Relaxed crystal structures

Zn3CrS4 (P-43m), relaxed in r2SCAN:
{"group": "P-43m", "cell": {"a": 5.43}, "sites": [["Cr", "1a", 0, 0, 0], ["Zn", "3c", 0, 0.5, 0.5], ["S", "4e", 0.2535, 0.2535, 0.2535]]}
